Relaxed crystal structures

Be2TeS (I-42d), relaxed in r2SCAN:
{"group": "I-42d", "cell": {"a": 5.266, "c": 10.492}, "sites": [["Be", "8d", 0.2965, 0.25, 0.125], ["Te", "4a", 0, 0, 0], ["S", "4b", 0, 0, 0.5]]}

Be5Te3Se2 (I-4m2), relaxed in r2SCAN:
{"group": "I-4m2", "cell": {"a": 3.871, "c": 27.197}, "sites": [["Be", "2a", 0, 0, 0], ["Be", "4e", 0, 0, 0.1968], ["Be", "4e", 0, 0, 0.4098], ["Te", "2c", 0, 0.5, 0.25], ["Te", "4f", 0, 0.5, 0.6437], ["Se", "4f", 0, 0.5, 0.0451]]}

Be5Te3Se2 (C2), relaxed in r2SCAN:
{"group": "C2", "cell": {"a": 12.219, "b": 5.459, "c": 8.635, "beta": 135.04}, "sites": [["Be", "2b", 0, 0.275, 0.5], ["Be", "4c", 0.2048, 0.2432, 0.0893], ["Be", "4c", 0.589, 0.2254, 0.2951], ["Te", "2a", 0, -0.008, 0], ["Te", "4c", 0.8024, -0.0067, 0.3987], ["Se", "4c", 0.3962, -0.0068, 0.1974]]}

Ag2TeS3 (Cc), relaxed in r2SCAN:
{"group": "Cc", "cell": {"a": 6.832, "b": 11.562, "c": 7.987, "beta": 115.79}, "sites": [["Ag", "4a", 0, 0.0499, 0], ["Ag", "4a", 0.004, 0.2808, 0.455], ["Te", "4a", 0.0149, 0.3954, 0.9857], ["S", "4a", 0.2308, 0.2287, 0.1007], ["S", "4a", 0.2598, 0.4601, 0.6801], ["S", "4a", 0.281, 0.128, 0.6375]]}

Cd4BeTe5 (I-4), relaxed in r2SCAN:
{"group": "I-4", "cell": {"a": 10.039, "c": 6.396}, "sites": [["Cd", "8g", 0.1028, 0.2917, 0.4991], ["Be", "2a", 0, 0, 0], ["Te", "2c", 0, 0.5, 0.25], ["Te", "8g", 0.0872, 0.8171, 0.7797]]}

HgBeS2 (I-42d), relaxed in r2SCAN:
{"group": "I-42d", "cell": {"a": 5.481, "c": 10.228}, "sites": [["Hg", "4a", 0, 0, 0], ["Be", "4b", 0, 0, 0.5], ["S", "8d", 0.3182, 0.25, 0.125]]}

K2TeS3 (P21/c), relaxed in r2SCAN:
{"group": "P2_1/c", "cell": {"a": 6.401, "b": 9.153, "c": 14.644, "beta": 115.17}, "sites": [["K", "4e", 0.0032, 0.11, 0.2509], ["K", "4e", 0.3384, 0.6314, 0.5843], ["Te", "4e", 0.2807, 0.1821, 0.5809], ["S", "4e", 0.0742, 0.6407, 0.9117], ["S", "4e", 0.1834, 0.1616, 0.9398], ["S", "4e", 0.4697, 0.1575, 0.2185]]}
